Relaxed surfaces of AgScO2 (P63/mmc)

Miller indices refer to the conventional cell with roughly a = 3.2 Å, c = 12.4 Å. A slab's termination, or an adsorbate's site, needn't be the most stable one. Unless it was free, the lattice is the bulk crystal's, which may come from another functional.

A (10-10) slab (8 Ag, 16 O and 8 Sc atoms), relaxed in r2SCAN+rVV10:
32
Lattice="3.19 0 0 0 12.3784 0 0 0 25.0296" pbc="T T F"
O 0 7.223 7.528
O 0 11.345 7.528
Ag 0 9.284 7.566
Sc 1.595 6.397 8.404
Sc 1.595 12.17 8.404
O 0 1.026 9.245
O 0 5.163 9.245
Ag 0 3.095 9.412
O 1.595 7.205 10.261
Ag 1.595 9.284 10.256
O 1.595 11.362 10.261
Sc 0 0.087 11.127
Sc 0 6.102 11.127
O 1.595 1.032 12.087
Ag 1.595 3.095 12.101
O 1.595 5.157 12.087
O 0 7.222 12.943
Ag 0 9.284 12.928
O 0 11.346 12.943
Sc 1.595 6.276 13.903
Sc 1.595 12.291 13.903
O 0 1.016 14.769
Ag 0 3.095 14.774
O 0 5.173 14.769
Ag 1.595 9.284 15.618
O 1.595 7.215 15.784
O 1.595 11.353 15.784
Sc 0 0.208 16.625
Sc 0 5.981 16.625
O 1.595 1.033 17.502
Ag 1.595 3.095 17.463
O 1.595 5.156 17.502

A (21-30) slab (20 Ag, 40 O and 20 Sc atoms), relaxed in r2SCAN+rVV10:
80
Lattice="8.4399 0 0 0 12.3784 0 0 0 24.9937" pbc="T T F"
O 0.693 7.209 7.483
O 0.693 11.358 7.483
Ag 0.621 9.284 7.579
Sc 2.35 6.19 7.985
Sc 2.35 12.377 7.985
O 4.017 1.058 8.152
O 4.017 5.132 8.152
Ag 4.061 3.095 8.273
O 6.062 7.258 8.594
O 6.062 11.31 8.594
Ag 6.082 9.284 8.655
Sc 7.848 6.476 8.888
Sc 7.848 12.091 8.888
O 1.14 1.017 9.194
O 1.14 5.173 9.194
Ag 1.21 3.095 9.376
O 3 7.206 9.554
Ag 3.002 9.284 9.635
O 3 11.361 9.554
Sc 4.869 0.075 9.751
Sc 4.869 6.114 9.751
O 6.698 1.024 10.163
O 6.698 5.165 10.163
Ag 6.677 3.095 10.259
O 0.038 7.228 10.646
O 0.038 11.339 10.646
Ag 0.028 9.284 10.664
Sc 1.831 0.063 10.977
Sc 1.831 6.126 10.977
O 3.637 1.03 11.289
Ag 3.653 3.095 11.304
O 3.637 5.159 11.289
O 5.43 7.2 11.603
Ag 5.432 9.284 11.613
O 5.43 11.368 11.603
Sc 7.197 0.036 11.988
Sc 7.197 6.153 11.988
O 0.6 1.03 12.342
O 0.6 5.159 12.342
Ag 0.591 3.095 12.35
Ag 2.423 9.284 12.643
O 2.414 7.219 12.652
O 2.414 11.348 12.652
Sc 4.257 6.225 13.005
Sc 4.257 12.343 13.005
O 6.024 1.011 13.391
Ag 6.023 3.095 13.381
O 6.024 5.178 13.391
O 7.818 7.219 13.705
Ag 7.802 9.284 13.69
O 7.818 11.349 13.705
Sc 1.183 6.252 14.016
Sc 1.183 12.316 14.016
O 2.976 1.039 14.348
Ag 2.986 3.095 14.33
O 2.976 5.15 14.348
Ag 4.777 9.284 14.735
O 4.756 7.214 14.83
O 4.756 11.354 14.83
Sc 6.585 6.265 15.243
Sc 6.585 12.303 15.243
O 0.014 1.017 15.439
Ag 0.012 3.095 15.359
O 0.014 5.172 15.439
Ag 1.805 9.284 15.617
O 1.874 7.206 15.799
O 1.874 11.362 15.799
Sc 3.607 0.287 16.106
Sc 3.607 5.902 16.106
Ag 5.372 3.095 16.339
O 5.392 1.069 16.4
O 5.392 5.121 16.4
Ag 7.393 9.284 16.721
O 7.437 7.247 16.842
O 7.437 11.321 16.842
Sc 0.664 0.001 17.009
Sc 0.664 6.188 17.009
Ag 2.393 3.095 17.415
O 2.321 1.02 17.511
O 2.321 5.169 17.511

A (10-10) slab (12 Ag, 24 O and 12 Sc atoms), relaxed in r2SCAN+rVV10 with the first 16 atoms held:
48
Lattice="3.19 0 0 0 12.3784 0 0 0 30.5548" pbc="T T F"
O 0 7.215 12.975
Ag 0 9.284 12.975
O 0 11.352 12.975
Sc 1.595 0 13.896
Sc 1.595 6.189 13.896
O 0 1.026 14.817
Ag 0 3.095 14.817
O 0 5.163 14.817
O 1.595 7.215 15.738
Ag 1.595 9.284 15.738
O 1.595 11.352 15.738
Sc 0 0 16.659
Sc 0 6.189 16.659
O 1.595 1.026 17.58
Ag 1.595 3.095 17.58
O 1.595 5.163 17.58
O 0 7.22 7.533
O 0 11.347 7.533
Ag 0 9.284 7.564
Sc 1.595 6.391 8.406
Sc 1.595 12.177 8.406
O 0 1.023 9.255
O 0 5.167 9.255
Ag 0 3.095 9.417
O 1.595 7.211 10.26
Ag 1.595 9.284 10.272
O 1.595 11.356 10.26
Sc 0 0.057 11.132
Sc 0 6.132 11.132
O 1.595 1.037 12.067
Ag 1.595 3.095 12.081
O 1.595 5.152 12.067
O 0 7.226 18.488
Ag 0 9.284 18.473
O 0 11.341 18.488
Sc 1.595 6.246 19.423
Sc 1.595 12.321 19.423
O 0 1.022 20.295
Ag 0 3.095 20.283
O 0 5.167 20.295
Ag 1.595 9.284 21.138
O 1.595 7.212 21.3
O 1.595 11.356 21.3
Sc 0 0.202 22.149
Sc 0 5.987 22.149
O 1.595 1.031 23.022
Ag 1.595 3.095 22.991
O 1.595 5.158 23.022
